Relaxed surfaces of Mn3GeC (Pm-3m)

Miller indices refer to the conventional cell with roughly a = 4.0 Å. A slab's termination, or an adsorbate's site, needn't be the most stable one. Unless it was free, the lattice is the bulk crystal's, which may come from another functional.

A (100) slab (6 C, 6 Ge and 18 Mn atoms), relaxed in r2SCAN with the first 10 atoms held:
30
Lattice="5.5687 0 0 0 5.7382 0 0 0 24.2664" pbc="T T F"
Mn 1.392 1.184 11.135
Mn 4.177 1.184 11.135
C 0 2.619 11.135
Mn 1.392 4.053 11.135
Mn 4.177 4.053 11.135
C 2.784 5.488 11.135
Mn 0 2.535 13.132
Ge 2.784 2.535 13.132
Ge 0 5.404 13.132
Mn 2.784 5.404 13.132
C 0 2.671 7.044
C 2.784 5.541 7.044
Mn 1.398 1.255 7.172
Mn 4.17 1.255 7.172
Mn 1.386 4.125 7.172
Mn 4.183 4.125 7.172
Mn 0 2.681 9.124
Ge 2.784 2.667 9.124
Ge 0 5.536 9.124
Mn 2.784 5.55 9.124
C 0 2.472 15.126
C 2.784 5.341 15.126
Mn 1.408 1.049 15.164
Mn 4.16 1.049 15.164
Mn 1.376 3.918 15.164
Mn 4.193 3.918 15.164
Ge 2.784 2.347 17.045
Ge 0 5.216 17.045
Mn 0 2.397 17.218
Mn 2.784 5.266 17.218
